Relaxed structures: amorphous Zn73W20Si7 oxide

A learned potential made each cell by melting and quenching, and DFT then relaxed it at 0 K.

A cell of the glass, with its volume free (O60Si3W8Zn30), relaxed in r2SCAN+rVV10:
101
Lattice="10.8352 0 0 0 10.8352 0 0 0 10.8352" pbc="T T T"
O 4.094 0.685 0.234
O 5.043 8.2 0.173
Zn 0.756 1.78 0.299
Zn 7.017 8.863 0.421
O 9.614 2.308 0.568
Zn 4.234 6.497 0.643
O 8.466 10.208 0.595
O 6.597 1.78 0.731
O 5.336 4.897 0.745
Zn 3.276 4.122 0.777
Zn 0.165 9.557 0.752
O 9.95 6.234 0.871
O 2.413 5.82 0.985
O 7.868 4.181 1.532
O 2.178 9.281 1.547
W 5.172 1.27 1.632
O 0.754 0.57 1.836
Zn 0.708 5.644 1.82
O 4.069 2.808 1.903
W 9.203 3.112 2.146
Zn 8.931 7.412 2.085
O 7.005 7.653 2.08
O 5.665 10.508 2.289
O 10.723 3.944 2.449
Zn 5.993 4.109 2.448
O 10.168 8.903 2.434
Zn 2.589 7.624 2.487
Zn 8.831 10.398 2.465
O 4.397 6.906 2.637
O 9.139 1.51 3.074
W 1.834 10.658 3.136
O 3.408 0.666 3.177
Si 5.925 7.06 3.162
O 5.843 2.302 3.423
O 1.176 6.613 3.454
O 6.472 5.584 3.706
O 9.138 6.606 3.889
Zn 3.833 2.644 3.969
O 1.994 9.032 4.038
O 7.766 10.018 4.014
O 8.369 3.708 4.096
Zn 5.833 9.824 4.085
Zn 0.013 8.042 4.222
O 2.351 3.763 4.309
O 0.966 0.621 4.46
Zn 2.408 5.587 4.508
O 5.798 7.984 4.5
Zn 10.207 1.678 4.789
Zn 7.067 1.879 4.873
W 8.391 5.37 4.924
O 5.428 0.347 5.401
O 9.861 9.271 5.394
Si 8.487 10.106 5.461
O 8.61 0.902 5.724
Zn 2.458 8.211 5.85
O 3.412 6.53 5.861
Zn 5.343 6.641 5.89
O 3.517 2.151 5.982
Zn 1.702 3.093 6.039
O 9.72 5.134 6.05
O 7.29 6.172 6.153
O 10.738 2.602 6.324
O 3.157 9.892 6.304
O 0.786 7.481 6.422
O 6.865 2.936 6.521
W 4.078 0.53 6.608
O 7.595 9.59 6.712
Zn 0.352 5.774 7.123
O 5.157 4.952 7.248
Zn 10.535 8.843 7.232
Zn 7.525 7.777 7.406
O 1.834 4.528 7.499
O 5.542 7.851 7.48
Zn 9.508 1.742 7.555
Zn 3.352 5.648 7.699
O 10.807 10.627 7.743
W 6.218 3.719 7.996
O 5.09 0.52 8.073
O 2.477 1.02 8.113
O 9.255 7.58 8.185
Zn 6.989 10.753 8.171
Si 0.98 0.617 8.663
O 7.964 1.469 8.691
O 0.153 2.01 9.036
O 7.443 4.553 8.996
O 3.396 9.292 9.002
O 5.059 2.935 9.089
Zn 1.001 3.774 9.081
O 10.632 5.414 9.147
W 4.834 8.265 9.137
O 4.056 6.569 9.264
O 6.473 9.274 9.36
Zn 3.544 1.859 9.548
W 9.748 6.845 9.887
O 0.013 8.209 10.175
O 1.181 10.794 10.168
O 7.938 6.96 10.369
Zn 8.236 1.044 10.513
O 2.16 3.009 10.485
Zn 7.036 5.255 10.803
Zn 2.909 9.973 10.768

A cell of the glass, with its volume free (O59Si3W8Zn29), relaxed in r2SCAN+rVV10:
99
Lattice="10.8507 0 0 0 10.8507 0 0 0 10.8507" pbc="T T T"
W 3.183 8.478 0.033
O 9.704 6.033 0.325
O 4.445 7.289 0.437
Zn 6.013 3.072 0.482
O 7.753 4.006 0.517
O 1.184 2.548 0.757
Zn 9.892 10.19 1.006
W 8.066 5.654 1.061
O 1.688 7.912 1.116
O 3.23 9.907 1.249
Zn 1.951 0.634 1.261
W 1.537 4.172 1.36
Zn 4.599 5.509 1.44
Zn 6.698 0.036 1.833
O 6.4 5.958 2.041
O 6.365 1.994 2.089
O 3.204 4.213 2.13
O 0.475 10.679 2.272
O 8.51 10.159 2.467
O 0.392 4.543 2.624
O 8.841 5.624 2.721
Zn 1.141 8.881 2.73
Zn 5.911 7.828 2.77
O 2.724 1.194 2.976
O 5.563 9.786 2.995
O 4.19 6.923 3.096
O 10.191 8.176 3.106
Zn 3.686 10.292 3.184
Zn 10.445 6.257 3.49
Si 6.609 2.477 3.649
Si 8.812 8.901 3.56
Zn 3.429 2.82 3.656
O 7.587 7.885 3.678
Zn 0.924 1.056 3.845
O 7.694 3.619 3.987
O 1.43 6.519 3.992
Zn 8.959 0.658 4.094
O 2.608 8.864 4.089
O 5.203 3.081 4.187
Zn 7.586 5.725 4.19
O 10.214 2.01 4.286
O 7.085 1.101 4.436
W 3.084 6.802 4.508
Zn 6.017 10.347 4.872
O 8.977 9.739 4.976
O 3.453 5.091 5.075
Zn 9.179 3.21 5.227
O 6.079 5.991 5.249
O 4.379 0.572 5.261
O 9.327 6.34 5.327
O 2.552 2.602 5.479
O 1.461 0.275 5.603
Zn 5.297 4.319 5.645
Zn 1.959 9.195 5.949
O 3.297 7.491 6.213
O 6.163 9.082 6.318
W 3.02 0.954 6.352
Zn 2.262 4.208 6.423
O 0.663 5.274 6.439
O 0.517 8.069 6.444
Zn 6.008 7.143 6.63
Zn 8.054 9.327 6.627
O 8.534 3.939 6.773
W 10.382 6.65 6.765
O 3.118 10.136 7.261
O 5.795 3.657 7.382
O 8.977 7.899 7.662
O 3.264 1.885 7.941
Si 7.367 3.893 7.856
Zn 4.814 9.259 7.863
O 0.052 0.174 8.132
O 5.639 0.262 8.076
Zn 3.238 6.717 8.109
O 2.875 4.797 8.182
O 8.174 10.62 8.224
O 5.114 7.289 8.305
O 10.499 6.141 8.617
O 7.36 5.295 8.659
O 7.661 2.528 8.815
O 0.413 2.953 8.816
Zn 4.383 3.551 8.846
Zn 9.753 9.498 8.756
Zn 1.02 4.771 8.933
W 6.951 0.837 9.131
Zn 8.649 6.672 9.258
Zn 3.86 0.674 9.472
W 0.392 1.291 9.466
O 2.216 7.728 9.462
Zn 5.821 6.164 9.736
O 4.122 9.614 9.744
O 5.306 1.927 9.926
O 1.969 0.618 10.127
O 4.933 4.58 10.544
O 10.112 8.892 10.47
O 9.924 0.994 10.612
O 7.348 6.978 10.727
Zn 0.311 7.279 10.705
O 7.066 0.093 10.751
O 1.455 5.292 10.821

A cell of the glass, with its volume free (O60Si3W8Zn30), relaxed in r2SCAN+rVV10:
101
Lattice="10.8562 0 0 0 10.8562 0 0 0 10.8562" pbc="T T T"
Zn 4.137 1.086 0.096
O 10.608 1.509 0.097
Si 6.649 2.74 0.145
Zn 9.072 6.395 0.191
O 4.073 9.956 0.242
O 1.062 9.601 0.355
O 4.951 7.277 0.471
Zn 9.762 3.243 0.597
Zn 8.588 9.444 0.572
O 1.356 3.578 0.831
O 9.928 8.013 0.9
Zn 4.629 5.141 1.004
O 1.117 6.356 1.124
O 6.658 9.314 1.144
O 3.906 2.726 1.24
Zn 0.358 0.317 1.431
W 4.963 8.831 1.405
W 0.942 8.138 1.467
O 6.756 2.409 1.755
O 2.771 8.33 1.886
O 2.213 0.859 1.974
O 8.61 5.701 1.966
O 9.333 10.676 2.008
W 2.389 3.034 2.205
Zn 8.12 1.264 2.365
O 9.562 2.916 2.534
O 4.699 10.694 2.64
O 5.417 5.104 2.698
O 2.762 4.53 3.056
O 0.455 8.667 3.139
Si 3.302 0.477 3.16
Zn 5.788 3.328 3.221
O 5.157 8.227 3.204
O 1.039 2.561 3.51
W 9.152 5.995 3.625
Zn 9.533 9.669 3.664
O 3.593 1.985 3.755
O 10.855 5.563 3.855
Zn 4.569 6.302 3.853
Zn 2.394 8.506 4.038
W 10.144 2.241 4.173
O 8.958 7.729 4.15
Zn 5.718 9.904 4.159
O 8.366 1.671 4.339
O 2.667 10.362 4.278
O 10.589 0.441 4.548
O 7.616 9.958 4.544
Zn 1.741 5.456 4.637
O 2.946 6.882 4.627
O 8.138 5.07 4.717
O 6.003 2.784 4.993
Zn 3.059 2.724 5.429
Zn 1.388 0.083 5.643
O 10.192 3.308 5.588
Zn 7.788 8.418 5.629
O 5.298 5.493 5.741
Zn 8.078 0.482 5.873
Zn 6.919 4.134 5.912
O 0.932 8.974 5.946
O 5.245 10.542 5.98
O 2.198 4.385 6.156
O 1.694 1.757 6.442
Zn 5.697 1.634 6.479
O 4.744 7.983 6.45
O 9.148 9.656 6.708
Si 5.611 6.658 6.813
O 7.158 7.141 6.82
Zn 0.666 3.289 7.099
Zn 3.867 4.626 7.111
O 4.259 2.716 7.201
O 2.889 10.53 7.234
W 10.622 8.806 7.271
O 7.412 1.335 7.448
O 10.154 7.081 7.366
W 4.378 9.565 7.39
O 7.672 4.419 7.681
Zn 8.591 6.168 7.923
Zn 2.943 1.567 7.956
O 5.034 5.983 8.222
O 10.365 2.159 8.322
Zn 8.554 2.807 8.314
O 0.424 9.766 8.638
O 5.491 10.135 8.614
O 3.38 8.52 8.709
O 1.516 4.009 8.924
Zn 7.029 0.324 9.16
Zn 9.988 0.518 9.34
Zn 6.634 5.129 9.319
O 1.165 6.794 9.268
O 7.861 6.54 9.645
Zn 3.956 6.98 9.636
O 2.574 1.028 9.728
O 8.55 10.238 9.71
Zn 1.082 2.299 9.833
Zn 2.351 9.884 9.766
W 1.296 5.349 10.21
O 5.906 1.491 10.264
O 8.138 2.881 10.343
O 10.336 4.918 10.529
O 3.163 5.436 10.587
O 5.854 4.13 10.702

A cell of the glass, with its volume free (O59Si3W8Zn29), relaxed in r2SCAN+rVV10:
99
Lattice="10.8651 0 0 0 10.8651 0 0 0 10.8651" pbc="T T T"
O 3.385 7.197 0.189
Zn 10.242 9.458 0.247
O 3.058 3.943 0.348
O 5.756 3.957 0.419
Zn 1.075 4.23 0.579
Zn 0.842 7.067 0.58
O 1.803 0.92 0.699
Zn 8.409 7.107 0.882
O 1.204 8.926 0.877
O 6.438 6.996 1.005
Zn 3.603 1.097 1.212
Si 4.384 3.815 1.268
O 5.984 10.413 1.609
O 9.583 10.655 1.603
Zn 6.581 5.197 1.728
O 8.666 5.309 1.827
O 1.395 5.733 1.896
Zn 3.321 6.617 1.974
Zn 1.474 10.458 2.058
O 4.496 2.474 2.2
Zn 6.179 8.525 2.172
O 4.529 5.076 2.367
O 3.356 10.521 2.546
O 8.169 8.241 2.631
O 9.642 2.394 2.854
O 7.134 3.594 2.91
W 8.911 4.014 3.161
W 9.564 0.374 3.255
Zn 6.081 1.923 3.326
O 10.601 4.819 3.422
O 0.53 0.539 3.631
O 7.803 0.864 3.643
O 4.886 8.644 3.643
O 2.398 3.879 3.727
W 1.453 5.351 3.875
O 2.595 6.829 3.851
Si 4.116 10.095 3.893
Zn 4.251 4.149 4.191
O 7.178 6.443 4.329
O 9.368 9.774 4.28
O 5.238 0.325 4.375
W 8.266 7.852 4.417
O 9.767 7.088 4.922
O 5.585 3.024 4.99
O 8.665 4.259 4.986
Zn 4.251 7.373 4.965
O 2.988 9.965 5.074
Zn 7.022 10.644 5.077
Zn 1.726 0.614 5.196
Zn 6.637 4.686 5.374
O 4.683 5.576 5.405
O 0.99 5.31 5.629
O 7.283 8.835 5.677
O 1.81 2.439 5.945
Zn 9.938 5.359 6.088
Zn 5.005 1.701 6.161
O 7.117 1.021 6.503
O 0.75 10.737 6.683
O 4.49 8.037 6.855
Zn 3.449 9.676 7.064
O 6.773 5.34 7.164
O 4.01 0.652 7.262
Zn 4.656 5.907 7.27
W 1.539 3.376 7.44
Zn 6.172 8.757 7.424
O 9.259 6.324 7.637
O 10.724 4.009 7.689
O 2.806 4.593 7.719
O 9.467 9.428 7.769
O 0.856 8.022 8.036
W 0.358 9.755 8.094
Si 7.773 6.007 8.219
W 7.251 1.359 8.293
O 5.999 2.651 8.3
O 8.867 2.078 8.392
O 6.704 10.327 8.505
O 7.081 7.425 8.701
O 1.764 2.19 8.779
O 2.346 9.955 8.812
Zn 10.716 6.586 8.868
Zn 3.292 0.877 9.021
O 4.802 5.707 9.152
Zn 8.367 8.828 9.152
Zn 9.454 3.709 9.383
Zn 6.044 4.198 9.435
O 7.952 4.965 9.479
O 10.745 10.677 9.658
Zn 3.002 5.508 9.814
O 1.084 5.713 10.007
O 4.967 9.12 10.1
O 7.199 1.115 10.222
Zn 5.363 7.21 10.253
O 4.614 0.794 10.414
Zn 0.481 1.531 10.409
Zn 2.829 8.966 10.417
O 9.812 7.606 10.549
W 6.131 10.476 10.681
O 10.522 3.165 10.824
O 7.663 9.378 10.812

A cell of the glass, with its volume free (O60Si3W8Zn30), relaxed in r2SCAN+rVV10:
101
Lattice="10.896 0 0 0 10.896 0 0 0 10.896" pbc="T T T"
Zn 6.096 10.768 0.064
O 4.458 0.835 0.437
O 4.304 5.904 0.371
O 5.377 3.414 0.505
O 7.772 5.457 0.548
O 9.611 1.321 0.674
Si 0.235 1.936 1.021
W 7.808 7.175 1.004
O 9.544 7.74 1.003
O 1.361 0.777 1.256
W 4.635 4.617 1.575
O 0.846 5.697 1.607
O 6.587 10.719 2.016
O 3.194 3.691 2.084
Zn 4.808 0.965 2.237
O 1.595 8.62 2.236
Zn 8.249 0.734 2.296
O 0.102 2.846 2.326
O 4.344 8.914 2.286
Zn 0.087 7.168 2.479
O 7.205 7.405 2.639
Zn 1.456 4.25 2.685
O 5.905 4.931 2.879
O 3.697 6.283 2.935
Zn 1.633 10.703 2.886
O 9.87 10.744 2.932
W 3.088 7.952 3.071
Zn 6.195 9.204 3.111
O 3.341 0.537 3.577
O 8.213 2.205 3.554
O 5.314 2.082 3.711
Zn 6.752 3.398 3.771
O 9.883 8.067 3.839
Zn 9.995 2.933 3.991
O 1.346 6.649 4.159
W 9.94 9.728 4.441
Zn 6.057 6.187 4.539
O 0.84 10.208 4.616
O 1.502 3.752 4.695
O 10.096 4.734 4.736
O 5.838 8.193 4.692
O 8.05 10.257 4.681
O 3.045 8.593 4.762
W 4.193 1.361 5.081
Zn 8.151 1.221 5.3
O 6.919 4.509 5.347
W 0.922 5.462 5.419
O 10.174 1.765 5.624
O 5.298 0.197 5.835
Zn 8.637 5.265 5.833
Zn 7.29 8.882 5.829
O 2.607 0.977 6.037
Zn 1.166 2.244 5.982
O 4.414 2.951 5.953
Zn 4.401 8.019 6.069
Zn 2.121 9.925 6.091
O 7.993 7.05 6.238
O 5.029 6.225 6.314
O 9.833 9.521 6.32
O 2.315 5.407 6.552
O 10.802 6.299 6.652
Zn 3.985 4.661 6.805
O 7.571 2.05 6.894
Zn 6.287 3.481 6.9
Zn 9.607 7.628 7.139
O 3.649 9.281 7.338
Zn 9.709 2.539 7.394
Zn 6.432 6.84 7.476
O 8.871 4.34 7.686
O 6.498 8.912 7.651
O 1.243 9.145 7.732
Zn 5.176 10.393 7.751
O 0.778 2.87 7.855
Zn 10.435 10.081 8.092
O 5.012 3.919 8.411
O 9.481 0.976 8.727
Zn 7.469 1.476 8.717
O 3.739 7.06 8.697
O 9.393 8.42 8.833
W 2.561 8.397 8.874
O 7.205 6.017 8.988
O 5.769 0.716 9.071
Zn 7.609 8.963 9.188
Si 1.608 2.983 9.256
O 2.789 1.868 9.361
W 8.417 4.749 9.423
Zn 4.044 5.271 9.447
O 2.202 4.481 9.559
Zn 4.714 2.312 9.756
O 7.869 3.095 9.859
O 1.306 7.439 9.856
O 10.01 5.319 9.975
O 3.102 9.564 10.074
O 10.787 10.27 10.196
Si 9.488 0.334 10.258
Zn 10.574 8.332 10.364
O 8.014 10.561 10.378
O 0.588 2.716 10.537
Zn 0.975 5.545 10.635
Zn 2.666 0.454 10.745
O 6.799 8.189 10.832

A cell of the glass, with its volume free (O61Si2W9Zn30), relaxed in r2SCAN+rVV10:
102
Lattice="11.0263 0 0 0 11.0263 0 0 0 11.0263" pbc="T T T"
Zn 0.96 4.586 0.138
O 5.554 6.257 0.058
O 5.675 2.242 0.24
Zn 9.644 7.509 0.222
W 1.75 7.302 0.317
O 3.179 8.333 0.51
Zn 2.19 1.331 0.651
O 6.045 10.616 0.75
O 10.354 3.623 0.796
Zn 4.324 9.789 0.803
Zn 10.838 10.201 0.995
O 0.453 8.345 1.153
W 6.037 1.182 1.615
O 1.828 5.98 1.574
Zn 6.634 6.679 1.572
O 8.401 7.314 1.56
O 7.79 1.396 1.797
O 1.624 0.306 2.315
O 4.227 0.987 2.385
O 5.943 8.323 2.418
O 8.093 4.013 2.479
W 10.131 3.698 2.551
Zn 8.663 8.68 2.75
O 9.768 10.26 2.688
O 3.986 9.585 2.804
O 0.891 3.597 3.114
O 5.88 2.651 3.234
O 10.076 5.398 3.201
O 6.164 5.752 3.231
Zn 1.278 5.706 3.38
W 2.962 0.033 3.52
Zn 8.416 0.548 3.476
O 9.693 2.166 3.462
O 6.499 10.883 3.469
W 6.828 4.139 3.76
W 5.648 9.286 3.881
Zn 0.011 10.431 4.151
O 3.002 5.977 4.446
O 7.607 8.782 4.418
O 2.817 1.577 4.549
O 1.86 9.895 4.507
Zn 4.393 2.674 4.732
Zn 1.035 2.571 4.818
Zn 4.918 6.211 4.858
O 4.377 10.453 4.985
O 7.982 4.018 5.13
O 5.372 4.353 5.245
O 0.629 6.222 5.179
O 5.155 8.059 5.201
Zn 9.766 5.423 5.26
O 10.034 9.049 5.357
O 0.128 0.856 5.532
Zn 9.224 2.431 5.484
O 8.336 0.791 5.612
Si 8.516 8.368 5.74
O 10.571 3.675 5.774
O 2.343 3.722 5.89
O 8.655 6.8 5.913
Zn 3.253 9.216 6.035
W 2.314 5.507 6.136
O 5.384 1.872 6.154
Zn 0.356 7.899 6.171
Zn 9.592 10.702 6.589
O 2.225 7.758 6.669
Zn 6.923 1.01 6.884
Zn 1.275 0.558 7.016
O 8.055 9.328 6.973
O 3.785 5.744 7.107
Zn 4.214 0.84 7.178
Zn 5.463 3.704 7.246
Zn 0.273 3.598 7.513
O 1.107 5.385 7.627
O 2.84 10.628 7.564
O 7.283 2.862 7.923
O 10.445 7.88 7.959
O 10.797 10.509 8.141
O 1.059 2.085 8.315
O 6.074 5.328 8.321
O 6.146 0.073 8.429
O 4.285 2.488 8.442
Zn 2.825 7.262 8.425
O 9.717 4.416 8.555
Zn 7.091 9.489 8.631
Zn 10.697 6.141 8.711
O 4.649 7.876 8.85
Si 10.805 9.077 9.002
Zn 2.687 2.862 9.257
W 8.381 3.391 9.264
W 5.907 6.723 9.404
O 7.388 7.749 9.413
Zn 10.829 1.159 9.531
O 1.326 8.697 9.525
Zn 2.355 10.356 9.537
Zn 5.129 1.169 9.711
O 9.1 1.847 9.826
O 2.427 6.237 9.983
O 9.778 9.21 10.243
O 7.608 4.292 10.512
O 3.603 0.234 10.633
O 11 6.269 10.607
O 0.825 0.2 10.764
O 2.077 3.107 10.983
